Relaxed point defects in HgGa4P4Se (R3m)

Each is one defect in a periodic cell, named by the atoms that it adds and removes. Nearby atoms may have rearranged, and its site needn't be the most stable one. Unless it was free, the lattice is the bulk crystal's, which may come from another functional.

Zn in place of one Ga atom (Ga27Hg7P28Se7Zn, charge -1), relaxed in r2SCAN:
70
Lattice="-7.8072 -6.7612 0 1.9518 -10.1418 0 0 -2.2537 16.424" pbc="T T T"
Hg -3.938 -13.465 0.008
Hg -5.893 -10.25 0.012
Hg 0.04 -6.755 0.01
P -5.863 -16.879 2.422
P -3.904 -13.511 2.444
P -5.862 -10.12 2.447
P -1.962 -10.13 2.426
P -3.912 -6.749 2.424
P -0.015 -6.75 2.447
P -1.955 -3.366 2.422
Ga -5.855 -14.635 3.193
Ga -3.903 -11.261 3.193
Ga 0.003 -11.258 3.176
Ga -5.858 -7.868 3.188
Ga -1.958 -7.883 3.19
Ga -3.895 -4.5 3.185
Ga 0.002 -4.497 3.194
P -0.002 -11.256 5.549
P -5.863 -14.637 5.561
P -3.909 -11.256 5.561
P -5.86 -7.878 5.56
P -1.958 -7.875 5.56
P -3.91 -4.494 5.557
P -0.007 -4.499 5.56
Ga -3.902 -15.77 6.331
Ga -5.853 -12.389 6.334
Ga -1.944 -12.384 6.325
Ga -3.899 -9.009 6.331
Ga 0.003 -9.008 6.332
Ga -1.954 -5.625 6.329
Ga 0.002 -2.249 6.327
P -3.911 -15.766 8.691
P -5.858 -12.397 8.693
P -1.944 -12.388 8.682
P -3.908 -9.01 8.691
P -0.003 -9.008 8.691
P -1.963 -5.63 8.686
P 0.001 -2.254 8.685
Ga -5.852 -16.914 9.476
Ga -3.884 -13.514 9.479
Ga -5.85 -10.15 9.463
Ga -1.944 -10.139 9.464
Ga -3.906 -6.758 9.465
Ga -0.006 -6.757 9.48
Ga -1.943 -3.382 9.462
P -5.855 -16.905 11.822
P -3.906 -13.517 11.825
P -5.854 -10.155 11.825
P -1.945 -10.126 11.827
P -3.918 -6.76 11.827
P 0.007 -6.763 11.828
P -1.951 -3.378 11.824
Zn -5.844 -14.659 12.531
Ga -1.96 -14.636 12.554
Ga -3.877 -11.285 12.556
Ga 0.026 -11.266 12.555
Ga -5.874 -7.899 12.557
Ga -1.936 -7.863 12.561
Ga -0.001 -4.532 12.558
Se -5.868 -14.671 14.992
Se -1.945 -14.649 14.976
Se -3.945 -11.283 14.978
Se -0.019 -11.266 14.978
Se -5.834 -7.853 14.978
Se -1.946 -7.896 14.983
Se 0.02 -4.486 14.981
Hg -5.835 -19.117 16.397
Hg -1.981 -12.389 16.404
Hg -3.904 -9.046 16.403
Hg -1.928 -5.635 16.396

Zn in place of one Ga atom (Ga27Hg7P28Se7Zn, charge +1), loosely relaxed in r2SCAN:
70
Lattice="-7.8072 -6.7612 0 1.9518 -10.1418 0 0 -2.2537 16.424" pbc="T T T"
Hg -3.704 -7.16 0.021
Hg -2.095 -3.579 0.013
Hg -1.97 -10.424 0.122
Hg -5.951 -10.013 0.064
P -5.842 -16.917 2.431
P -3.934 -13.522 2.396
P -3.885 -6.79 2.434
P 0.021 -6.756 2.428
P -1.964 -3.382 2.435
P -5.863 -10.151 2.48
P -1.955 -10.155 2.511
Ga -3.915 -4.516 3.145
Ga -5.847 -14.665 3.196
Ga -3.904 -11.286 3.204
Ga 0.029 -11.276 3.196
Ga -5.84 -7.884 3.215
Ga -1.928 -7.887 3.206
Ga -0.014 -4.507 3.2
P -3.923 -4.463 5.522
P -5.863 -14.61 5.567
P -3.912 -11.23 5.564
P 0.015 -11.23 5.559
P -5.844 -7.85 5.583
P -1.945 -7.837 5.573
P -0.015 -4.462 5.574
Ga -3.9 -15.734 6.315
Ga -5.858 -12.35 6.32
Ga -1.936 -12.35 6.286
Ga -3.882 -8.979 6.335
Ga 0.008 -8.983 6.318
Ga -1.975 -5.579 6.313
Ga 0.012 -2.2 6.342
P -1.925 -12.293 8.64
P -3.872 -15.657 8.698
P -5.869 -12.302 8.676
P -3.896 -8.94 8.706
P -0.038 -8.896 8.703
P -2.007 -5.524 8.668
P -0.002 -2.16 8.752
Ga -5.851 -16.75 9.265
Ga -3.862 -13.381 9.403
Ga -0.048 -6.619 9.408
Ga -5.834 -10.062 9.476
Ga -1.949 -10.08 9.483
Ga -3.899 -6.699 9.49
Ga -1.972 -3.29 9.481
P -3.809 -13.369 11.721
P -0.103 -6.608 11.733
P -5.864 -10.049 11.84
P -0.004 -13.405 11.854
P -1.942 -10.046 11.857
P -3.923 -6.682 11.861
Zn -5.856 -14.233 12.164
P -5.872 -16.726 12.421
Ga -3.894 -11.181 12.537
Ga -0.004 -4.42 12.538
Ga -1.95 -14.562 12.568
Ga -1.949 -7.8 12.579
Ga -0.053 -11.216 12.723
Ga -5.824 -7.844 12.698
Se -5.845 -15.348 14.311
Se -3.932 -11.579 14.945
Se -2.039 -14.783 14.985
Se -1.883 -8.032 14.997
Se -0.072 -4.714 14.953
Se -0.07 -11.495 15.113
Se -5.683 -8.138 15.079
Hg -4.004 -16.026 16.383
Hg -7.732 -9.214 16.409
Hg 0.086 -9.203 16.407

Si in place of one P atom (Ga28Hg7P27Se7Si, charge +1), loosely relaxed in r2SCAN:
70
Lattice="-7.8072 -6.7612 0 1.9518 -10.1418 0 0 -2.2537 16.424" pbc="T T T"
Hg -5.794 -16.841 0.004
Hg -3.94 -6.744 0.005
P -3.864 -13.424 2.425
P -5.868 -10.042 2.425
P -1.945 -10.044 2.379
P -3.907 -6.688 2.439
P -0.04 -6.647 2.449
P -1.979 -3.281 2.418
P -5.854 -16.83 2.465
Ga -5.85 -14.525 2.943
Ga -3.884 -11.15 3.126
Ga -0.024 -11.178 3.189
Ga -5.835 -7.804 3.222
Ga -1.957 -7.827 3.197
Ga -3.882 -4.452 3.207
Ga -0.016 -4.383 3.157
P -3.826 -11.089 5.483
P -0.09 -4.333 5.51
P -0.017 -11.112 5.557
P -5.881 -7.756 5.583
P -1.941 -7.764 5.559
P -3.905 -4.408 5.574
Ga -5.849 -11.962 6.139
P -5.873 -14.333 6.211
Ga -1.934 -12.31 6.348
Ga -3.876 -8.872 6.319
Ga -0.038 -2.113 6.317
Ga -1.961 -5.555 6.36
Ga -3.859 -15.672 6.456
Ga -0.056 -8.911 6.458
Si -5.852 -12.878 8.427
P -1.937 -12.51 8.696
P -3.877 -9.134 8.661
P -1.969 -5.731 8.71
P -0.021 -2.327 8.659
P -3.846 -15.933 8.779
P -0.074 -9.169 8.779
Ga -5.861 -10.266 9.268
Ga -5.853 -16.991 9.479
Ga -3.841 -13.679 9.456
Ga -1.979 -10.306 9.502
Ga -3.871 -6.911 9.497
Ga -0.048 -6.912 9.467
Ga -1.943 -3.483 9.462
P -5.865 -10.322 11.696
P -5.854 -17.019 11.832
P -3.895 -13.634 11.817
P -3.883 -6.889 11.848
P -0.004 -6.881 11.83
P -1.956 -3.483 11.828
P -1.965 -10.254 11.858
Ga -5.847 -8.044 12.501
Ga -5.839 -14.761 12.567
Ga -1.949 -14.769 12.57
Ga -3.91 -11.389 12.555
Ga 0.003 -11.378 12.579
Ga -1.93 -8.009 12.612
Ga 0.002 -4.627 12.552
Se -5.836 -7.874 14.929
Se -5.86 -14.622 14.984
Se -1.95 -14.606 14.978
Se -3.938 -11.246 14.961
Se 0.041 -11.235 14.991
Se -1.969 -7.866 15.023
Se -0.004 -4.467 14.966
Hg -3.899 -15.726 16.387
Hg -5.878 -12.344 16.413
Hg -1.941 -12.292 16.365
Hg -0.01 -8.966 16.419
Hg -1.954 -5.569 16.409

Si in place of one P atom (Ga64Hg16P63Se16Si, charge -1), relaxed in r2SCAN:
160
Lattice="-15.6144 0 0 -7.8072 -13.5224 0 -7.8072 4.5075 16.424" pbc="T T T"
Hg -11.672 -13.512 0.024
Hg -21.478 -10.186 0.025
Hg -17.577 -10.154 0.008
Hg -13.653 -10.151 0.008
Hg -9.75 -10.184 0.024
Hg -19.52 -6.767 0.008
Hg -15.62 -6.755 0.008
Hg -11.721 -6.766 0.009
Hg -7.81 -6.781 0.013
Hg -17.542 -3.356 0.025
Hg -13.703 -3.356 0.024
Hg -9.776 -3.38 0.012
Hg -5.847 -3.376 0.012
Hg -11.751 0.001 0.025
Hg -7.81 0.001 0.008
Hg -15.615 0.002 0.056
P -17.567 -10.141 2.447
P -13.662 -10.14 2.447
P -19.52 -6.761 2.446
P -15.618 -6.759 2.447
P -11.714 -6.762 2.447
P -7.809 -6.76 2.45
P -9.763 -3.381 2.449
P -5.859 -3.38 2.449
P -7.809 0.003 2.446
P -21.47 -10.125 2.461
P -9.761 -10.126 2.461
P -17.584 -3.389 2.461
P -13.652 -3.387 2.46
Si -15.618 -0.001 2.461
P -11.695 -0.007 2.461
P -3.923 -0.006 2.46
Ga -23.423 -11.281 3.202
Ga -19.524 -11.272 3.199
Ga -15.615 -11.265 3.199
Ga -11.708 -11.27 3.2
Ga -21.465 -7.886 3.199
Ga -17.568 -7.888 3.2
Ga -13.667 -7.887 3.199
Ga -9.768 -7.887 3.197
Ga -19.521 -4.515 3.198
Ga -15.617 -4.5 3.199
Ga -11.718 -4.516 3.197
Ga -7.811 -4.506 3.196
Ga -17.562 -1.119 3.199
Ga -13.672 -1.119 3.201
Ga -9.754 -1.122 3.199
Ga -5.864 -1.121 3.198
P -23.42 -11.254 5.582
P -19.516 -11.27 5.57
P -15.611 -11.27 5.569
P -11.708 -11.269 5.571
P -21.471 -7.886 5.571
P -17.566 -7.888 5.57
P -13.66 -7.888 5.569
P -9.753 -7.886 5.57
P -19.519 -4.506 5.57
P -15.613 -4.506 5.57
P -11.706 -4.506 5.57
P -7.804 -4.509 5.566
P -17.578 -1.136 5.58
P -13.646 -1.135 5.581
P -9.757 -1.131 5.571
P -5.854 -1.132 5.571
Ga -19.52 -9.017 6.332
Ga -15.612 -9.015 6.333
Ga -11.704 -9.016 6.333
Ga -21.467 -5.635 6.336
Ga -17.565 -5.632 6.333
Ga -13.66 -5.632 6.331
Ga -9.756 -5.635 6.335
Ga -7.805 -2.256 6.335
Ga -15.612 -2.246 6.332
Ga -17.558 1.122 6.333
Ga -13.667 1.123 6.333
Ga -9.758 1.123 6.332
Ga -5.85 1.122 6.332
Ga -23.419 -9.018 6.351
Ga -19.513 -2.254 6.351
Ga -11.71 -2.254 6.351
P -23.422 -9.008 8.713
P -19.517 -9.014 8.695
P -15.613 -9.014 8.695
P -11.712 -9.014 8.695
P -21.472 -5.632 8.698
P -17.566 -5.634 8.696
P -13.662 -5.634 8.694
P -9.756 -5.632 8.698
P -19.523 -2.255 8.713
P -15.614 -2.253 8.7
P -11.705 -2.256 8.712
P -7.806 -2.256 8.697
P -17.566 1.128 8.701
P -13.662 1.128 8.701
P -9.758 1.128 8.695
P -5.856 1.127 8.694
Ga -25.376 -10.141 9.468
Ga -21.469 -10.141 9.468
Ga -17.567 -10.142 9.464
Ga -13.662 -10.142 9.465
Ga -23.422 -6.757 9.474
Ga -19.52 -6.759 9.46
Ga -15.614 -6.759 9.464
Ga -11.708 -6.759 9.46
Ga -21.473 -3.381 9.474
Ga -17.565 -3.38 9.468
Ga -13.664 -3.381 9.467
Ga -9.756 -3.381 9.473
Ga -19.519 0.003 9.469
Ga -15.615 0.001 9.469
Ga -11.711 0.002 9.468
Ga -7.807 -0.002 9.46
P -25.373 -10.14 11.833
P -21.467 -10.141 11.833
P -17.565 -10.14 11.824
P -13.66 -10.14 11.825
P -23.421 -6.757 11.838
P -19.526 -6.754 11.819
P -15.612 -6.759 11.824
P -11.701 -6.753 11.82
P -21.47 -3.379 11.837
P -17.563 -3.379 11.833
P -13.663 -3.378 11.832
P -9.754 -3.379 11.837
P -19.516 0.003 11.833
P -15.613 0.003 11.834
P -11.71 0.003 11.833
P -7.806 -0.008 11.82
Ga -25.373 -7.886 12.584
Ga -21.47 -7.886 12.584
Ga -17.576 -7.88 12.568
Ga -13.651 -7.881 12.569
Ga -23.419 -4.506 12.592
Ga -19.517 -4.505 12.585
Ga -15.613 -4.509 12.587
Ga -11.709 -4.504 12.584
Ga -21.469 -1.124 12.585
Ga -17.566 -1.125 12.585
Ga -13.662 -1.125 12.585
Ga -9.758 -1.125 12.585
Ga -7.806 2.244 12.57
Ga -19.519 2.258 12.587
Ga -15.614 2.257 12.585
Ga -11.707 2.258 12.587
Se -29.284 -7.895 14.957
Se -25.384 -7.898 14.988
Se -21.458 -7.897 14.988
Se -17.553 -7.894 14.956
Se -27.335 -4.511 14.988
Se -23.42 -4.508 14.996
Se -19.503 -4.512 14.989
Se -15.61 -4.518 14.99
Se -25.376 -1.112 14.989
Se -21.469 -1.113 14.989
Se -17.563 -1.127 14.99
Se -13.666 -1.124 14.99
Se -23.424 2.272 14.957
Se -19.528 2.256 14.99
Se -15.615 2.25 14.99
Se -11.703 2.26 14.99

Be in place of one Ga atom (BeGa27Hg7P28Se7, charge -1), loosely relaxed in r2SCAN:
70
Lattice="-7.8072 -6.7612 0 1.9518 -10.1418 0 0 -2.2537 16.424" pbc="T T T"
P -5.862 -16.882 2.429
P -3.911 -13.507 2.414
P -5.863 -10.137 2.41
P -1.961 -10.129 2.43
P -3.911 -6.753 2.426
P -0.003 -6.742 2.413
P -1.957 -3.367 2.423
Ga -5.855 -14.631 3.187
Ga -3.905 -11.262 3.187
Ga 0.002 -11.262 3.184
Ga -5.857 -7.885 3.174
Ga -1.945 -7.877 3.18
Ga -3.902 -4.499 3.177
Ga 0.003 -4.498 3.189
P -5.862 -14.636 5.557
P -3.912 -11.258 5.559
P -0.01 -11.259 5.559
P -5.86 -7.88 5.552
P -1.952 -7.871 5.555
P -3.911 -4.495 5.555
P -0.004 -4.495 5.561
Ga -3.902 -15.771 6.329
Ga -5.855 -12.389 6.338
Ga -1.955 -12.391 6.339
Ga -3.898 -9.008 6.328
Ga 0.004 -9.008 6.334
Ga -1.947 -5.624 6.336
Ga 0.001 -2.243 6.334
P -3.91 -15.769 8.692
P -5.864 -12.393 8.697
P -1.967 -12.398 8.705
P -3.908 -9.007 8.691
P -0.002 -9.01 8.696
P -1.947 -5.63 8.702
P -0.004 -2.233 8.7
Ga -5.849 -16.89 9.513
Ga -3.914 -13.528 9.513
Ga -5.856 -10.141 9.465
Ga -1.947 -10.143 9.468
Ga -3.898 -6.754 9.468
Ga 0.01 -6.768 9.513
Ga -1.946 -3.377 9.469
P -1.962 -10.152 11.833
P -5.871 -10.128 11.827
P -3.888 -6.751 11.833
P -1.951 -3.373 11.833
P -5.852 -16.766 11.871
P -4.029 -13.583 11.871
P 0.116 -6.834 11.869
Be -5.844 -14.656 12.551
Ga -1.996 -14.617 12.558
Ga -3.916 -11.313 12.561
Ga 0.054 -11.239 12.559
Ga -5.881 -7.854 12.558
Ga -1.898 -7.879 12.564
Ga 0.005 -4.567 12.557
Se -5.85 -14.676 14.812
Se -1.942 -14.654 14.982
Se -3.945 -11.273 14.986
Se -0.027 -11.273 14.984
Se -5.837 -7.869 14.982
Se -1.939 -7.889 14.988
Se 0.028 -4.482 14.982
Hg -5.85 -19.116 16.407
Hg -3.97 -15.722 16.388
Hg -5.884 -12.557 16.385
Hg -1.996 -12.407 16.41
Hg -3.886 -9.03 16.406
Hg 0.091 -8.987 16.384
Hg -1.911 -5.622 16.4

Be in place of one Ga atom (BeGa27Hg7P28Se7, charge +1), loosely relaxed in r2SCAN:
70
Lattice="-7.8072 -6.7612 0 1.9518 -10.1418 0 0 -2.2537 16.424" pbc="T T T"
Hg -3.752 -7.093 0.011
Hg -2.081 -3.526 0.008
Hg -1.964 -10.32 0.106
Hg -5.938 -10.019 0.079
P -5.845 -16.917 2.436
P -3.93 -13.517 2.4
P -3.893 -6.784 2.435
P 0.019 -6.752 2.424
P -1.968 -3.376 2.434
P -5.864 -10.152 2.49
P -1.959 -10.147 2.505
Ga -5.847 -14.662 3.187
Ga -3.9 -11.285 3.21
Ga 0.02 -11.273 3.199
Ga -5.842 -7.884 3.219
Ga -1.933 -7.881 3.203
Ga -3.913 -4.514 3.156
Ga -0.019 -4.508 3.196
P -3.917 -4.469 5.536
P -5.863 -14.618 5.56
P -3.911 -11.24 5.569
P 0.004 -11.241 5.565
P -5.848 -7.858 5.585
P -1.947 -7.841 5.57
P -0.014 -4.478 5.567
Ga -3.898 -15.74 6.311
Ga -5.857 -12.36 6.319
Ga -1.945 -12.363 6.317
Ga -3.882 -8.986 6.332
Ga 0.004 -8.989 6.312
Ga -1.965 -5.59 6.329
Ga 0.006 -2.22 6.326
P -3.864 -15.682 8.694
P -5.872 -12.308 8.673
P -1.953 -12.33 8.675
P -3.887 -8.955 8.702
P -0.041 -8.916 8.697
P -1.979 -5.549 8.692
P -0.007 -2.184 8.731
Ga -5.85 -16.778 9.182
Ga -3.904 -13.415 9.441
Ga -5.831 -10.066 9.47
Ga -1.948 -10.108 9.487
Ga -3.883 -6.718 9.494
Ga -0.014 -6.649 9.451
Ga -1.975 -3.307 9.487
P -3.978 -13.448 11.767
P -5.879 -10.035 11.834
P 0.065 -6.699 11.781
P -0.01 -13.426 11.857
P -1.956 -10.08 11.859
P -3.885 -6.681 11.863
Be -5.847 -14.335 12.286
P -5.862 -16.63 12.378
Ga -3.93 -11.219 12.528
Ga 0.003 -4.47 12.527
Ga -2.009 -14.547 12.551
Ga -1.886 -7.811 12.561
Ga -0.017 -11.204 12.69
Ga -5.825 -7.807 12.67
Se -5.842 -15.265 14.237
Se -2.023 -14.719 14.983
Se -3.946 -11.539 14.954
Se -1.902 -8 14.992
Se -0.052 -4.704 14.959
Se -0.033 -11.444 15.091
Se -5.728 -8.082 15.063
Hg -3.934 -15.972 16.379
Hg -7.741 -9.208 16.419
Hg 0.04 -9.16 16.398

Ag in place of one Hg atom (AgGa28Hg6P28Se7, charge -1), relaxed in r2SCAN:
70
Lattice="-7.8072 -6.7612 0 1.9518 -10.1418 0 0 -2.2537 16.424" pbc="T T T"
Ag 1.935 -10.135 0.073
P -5.862 -16.898 2.421
P -3.918 -13.527 2.432
P -5.863 -10.126 2.431
P -1.952 -10.144 2.433
P -3.916 -6.76 2.432
P 0 -6.764 2.43
P -1.958 -3.367 2.43
Ga -5.853 -14.688 3.194
Ga -3.905 -11.271 3.17
Ga 0.036 -11.251 3.192
Ga -5.887 -7.866 3.19
Ga -1.949 -7.89 3.176
Ga -3.901 -4.507 3.177
Ga 0.002 -4.51 3.173
P -5.863 -14.641 5.569
P -3.91 -11.265 5.553
P -0.013 -11.269 5.568
P -5.856 -7.887 5.567
P -1.955 -7.885 5.555
P -3.91 -4.504 5.557
P -0.005 -4.505 5.553
Ga -3.902 -15.778 6.326
Ga -5.853 -12.395 6.325
Ga -1.953 -12.398 6.328
Ga -3.899 -9.017 6.325
Ga 0.005 -9.018 6.326
Ga -1.949 -5.636 6.32
Ga 0.001 -2.253 6.324
P -3.905 -15.776 8.694
P -5.86 -12.395 8.692
P -1.958 -12.399 8.694
P -3.905 -9.016 8.691
P -0.004 -9.015 8.693
P -1.956 -5.635 8.687
P -0.004 -2.255 8.691
Ga -5.851 -16.908 9.466
Ga -3.901 -13.528 9.466
Ga -5.85 -10.148 9.463
Ga -1.949 -10.146 9.464
Ga -3.897 -6.765 9.465
Ga 0.003 -6.766 9.463
Ga -1.947 -3.387 9.465
P -5.852 -16.912 11.828
P -3.908 -13.524 11.83
P -5.859 -10.149 11.823
P -1.955 -10.145 11.824
P -3.895 -6.759 11.827
P 0.001 -6.772 11.824
P -1.953 -3.383 11.826
Ga -5.849 -14.664 12.593
Ga -1.944 -14.652 12.593
Ga -3.899 -11.273 12.595
Ga -0.001 -11.272 12.596
Ga -5.832 -7.892 12.595
Ga -1.943 -7.898 12.593
Ga 0.004 -4.529 12.596
Se -1.984 -14.662 14.991
Se -5.861 -14.628 14.991
Se -3.89 -11.261 14.995
Se 0.052 -11.313 14.977
Se -5.925 -7.939 14.975
Se -1.945 -7.872 14.991
Se -0.006 -4.424 14.977
Hg -3.933 -15.873 16.411
Hg -1.902 -12.381 16.413
Hg -5.913 -12.348 16.41
Hg 0.001 -9.09 16.405
Hg -3.947 -8.967 16.41
Hg -1.904 -5.582 16.406

Ag in place of one Hg atom (AgGa28Hg6P28Se7, charge +1), loosely relaxed in r2SCAN:
70
Lattice="-7.8072 -6.7612 0 1.9518 -10.1418 0 0 -2.2537 16.424" pbc="T T T"
Hg -5.841 -10.02 0.042
Hg -1.895 -3.108 0.083
Se 0.05 -1.221 0.236
Ag -5.948 -15.411 0.513
P -3.875 -13.614 2.343
P -0.034 -6.825 2.345
P -1.952 -10.232 2.41
P -3.912 -6.856 2.4
P -0.002 -0.34 2.397
P -5.819 -10.281 2.489
P -2 -3.525 2.504
Ga -5.854 -14.664 3.114
Ga -1.944 -7.98 3.149
Ga -3.866 -11.387 3.178
Ga -0.064 -11.438 3.231
Ga -5.78 -8.054 3.22
Ga -3.933 -4.64 3.202
Ga 0.006 -4.594 3.184
P -5.858 -14.764 5.484
P -3.885 -11.354 5.543
P -1.95 -7.949 5.518
P 0.006 -4.59 5.546
P -0.008 -11.348 5.571
P -5.845 -7.962 5.564
P -3.917 -4.579 5.56
Ga -3.891 -15.854 6.307
Ga -5.837 -12.486 6.265
Ga -1.947 -12.475 6.328
Ga -3.88 -9.094 6.289
Ga -0.008 -9.09 6.281
Ga -1.945 -5.705 6.291
Ga 0.014 -2.334 6.304
P -5.841 -12.445 8.643
P 0.007 -9.048 8.649
P -3.901 -15.8 8.669
P -1.952 -12.425 8.688
P -3.88 -9.05 8.651
P -1.946 -5.664 8.657
P 0.008 -2.28 8.673
Ga -5.843 -16.92 9.428
Ga -3.889 -13.557 9.442
Ga -5.828 -10.179 9.382
Ga -1.932 -10.165 9.439
Ga -3.888 -6.794 9.401
Ga 0.015 -6.801 9.389
Ga -1.939 -3.409 9.412
P -5.842 -16.861 11.795
P -3.877 -13.516 11.812
P -5.799 -10.104 11.771
P -1.942 -10.113 11.81
P 0.023 -6.773 11.784
P -3.873 -6.741 11.765
P -1.958 -3.327 11.808
Ga 0.031 -4.479 12.122
Ga -1.924 -14.662 12.547
Ga -5.819 -7.815 12.53
Ga -5.811 -14.62 12.589
Ga -3.861 -11.278 12.559
Ga 0.024 -11.192 12.584
Ga -1.949 -7.865 12.562
Se -6.028 -8.029 14.882
Se -1.927 -14.6 14.957
Se -5.93 -14.495 14.996
Se 0.008 -11.414 14.95
Se -3.958 -11.11 14.96
Se -1.961 -7.618 14.978
Hg -3.86 -15.827 16.245
Hg -0.2 -9.06 16.254
Hg -2.105 -12.284 16.403
Hg -3.969 -8.75 16.396

Mn in place of one Ga atom (Ga27Hg7MnP28Se7, charge +4, atomic moments summing to 2.2 μB), relaxed in r2SCAN:
70
Lattice="-7.8072 -6.7612 0 1.9518 -10.1418 0 0 -2.2537 16.424" pbc="T T T"
Hg -3.839 -13.61 0.044
Hg -5.872 -10.058 0.02
Hg -1.93 -10.141 0.044
Hg -0.049 -6.863 0.026
Hg -7.775 -6.831 0.036
Hg -3.844 -6.78 0.012
Hg -2 -3.382 0.05
P -5.863 -10.158 2.442
P -3.908 -6.752 2.439
P 0.008 -6.759 2.446
P -5.857 -16.913 2.454
P -3.927 -13.507 2.453
P -1.96 -10.134 2.457
P -1.972 -3.375 2.461
Ga -5.867 -14.659 3.226
Ga -3.911 -11.253 3.223
Ga -0.016 -11.254 3.227
Ga -5.856 -7.895 3.206
Ga -1.961 -7.867 3.217
Ga -3.924 -4.5 3.22
Ga -0.018 -4.499 3.21
P -5.85 -14.647 5.573
P -3.905 -11.267 5.57
P -0.005 -11.268 5.576
P -5.853 -7.892 5.561
P -1.954 -7.887 5.569
P -3.906 -4.506 5.572
P -0.004 -4.503 5.562
Ga -3.903 -15.781 6.335
Ga -5.865 -12.387 6.334
Ga -1.963 -12.392 6.345
Ga -3.91 -9.011 6.342
Ga -0.003 -9.007 6.334
Ga -1.952 -5.628 6.337
Ga -0.003 -2.241 6.335
P -3.892 -15.78 8.694
P -5.856 -12.379 8.69
P -1.95 -12.395 8.711
P -3.901 -9.009 8.7
P -0.006 -9.018 8.691
P -1.949 -5.628 8.706
P -0.006 -2.252 8.701
Ga -5.851 -16.888 9.413
Ga -3.916 -13.53 9.412
Ga -5.855 -10.127 9.45
Ga 0.02 -6.77 9.413
Ga -1.958 -10.138 9.46
Ga -3.892 -6.763 9.461
Ga -1.947 -3.379 9.467
P -5.861 -16.872 11.821
P -3.924 -13.526 11.814
P -5.857 -10.121 11.822
P -1.964 -10.141 11.83
P -3.899 -6.753 11.831
P 0.031 -6.774 11.815
P -1.946 -3.365 11.837
Mn -5.854 -14.645 12.478
Ga 0.014 -4.487 12.549
Ga -1.952 -14.646 12.555
Ga -3.923 -11.255 12.56
Ga -0.013 -11.245 12.566
Ga -5.852 -7.867 12.554
Ga -1.954 -7.896 12.553
Se -5.816 -14.655 14.691
Se -2.003 -14.631 14.979
Se -3.9 -11.276 14.98
Se 0.03 -11.312 14.982
Se -5.858 -7.898 14.978
Se -1.891 -7.857 14.978
Se -0.038 -4.562 14.968

Mn in place of one Ga atom (Ga27Hg7MnP28Se7, charge +2, atomic moments summing to 2.2 μB), loosely relaxed in r2SCAN:
70
Lattice="-7.8072 -6.7612 0 1.9518 -10.1418 0 0 -2.2537 16.424" pbc="T T T"
Hg -3.817 -13.568 0.023
Hg -5.881 -10.064 0.029
Hg -1.913 -10.082 0.038
Hg -7.78 -6.838 0.044
Hg -3.903 -6.782 0.016
Hg -0.043 -6.831 0.029
Hg -2.018 -3.403 0.031
P -3.926 -13.505 2.45
P -3.913 -6.756 2.45
P -5.857 -16.914 2.466
P -5.866 -10.16 2.454
P -1.951 -10.127 2.46
P 0.009 -6.754 2.454
P -1.973 -3.378 2.456
Ga -5.85 -14.663 3.211
Ga -3.893 -11.259 3.206
Ga -0.002 -11.274 3.213
Ga -5.849 -7.901 3.208
Ga -1.953 -7.881 3.209
Ga -3.912 -4.507 3.206
Ga -0.013 -4.508 3.208
P -5.856 -14.646 5.572
P -3.908 -11.265 5.568
P -0.008 -11.264 5.576
P -5.86 -7.89 5.572
P -1.959 -7.879 5.573
P -3.914 -4.501 5.572
P -0.009 -4.503 5.568
Ga -3.897 -15.782 6.328
Ga -5.853 -12.392 6.323
Ga -1.952 -12.398 6.332
Ga -3.902 -9.017 6.331
Ga 0.002 -9.014 6.321
Ga -1.949 -5.635 6.328
Ga -0.001 -2.252 6.325
P -3.899 -15.778 8.697
P -5.859 -12.384 8.69
P -1.95 -12.392 8.705
P -3.906 -9.008 8.701
P -0.01 -9.018 8.69
P -1.954 -5.625 8.708
P -0.005 -2.253 8.698
Ga -5.853 -16.897 9.422
Ga -3.907 -13.528 9.427
Ga 0.017 -6.773 9.421
Ga -5.851 -10.134 9.451
Ga -1.956 -10.144 9.458
Ga -3.892 -6.764 9.464
Ga -1.944 -3.38 9.467
P -5.881 -16.886 11.822
P -3.913 -13.507 11.823
P -5.858 -10.123 11.825
P -1.967 -10.138 11.831
P -3.906 -6.755 11.837
P 0.025 -6.779 11.824
P -1.941 -3.37 11.841
Mn -5.84 -14.652 12.454
Ga -1.951 -14.645 12.571
Ga -3.918 -11.252 12.571
Ga -0.018 -11.255 12.572
Ga -5.862 -7.867 12.567
Ga -1.957 -7.896 12.574
Ga 0.02 -4.495 12.565
Se -5.83 -14.653 14.665
Se -1.982 -14.589 14.982
Se -3.917 -11.296 14.983
Se 0.064 -11.273 14.981
Se -5.879 -7.881 14.981
Se -1.923 -7.9 14.985
Se -0.029 -4.564 14.975
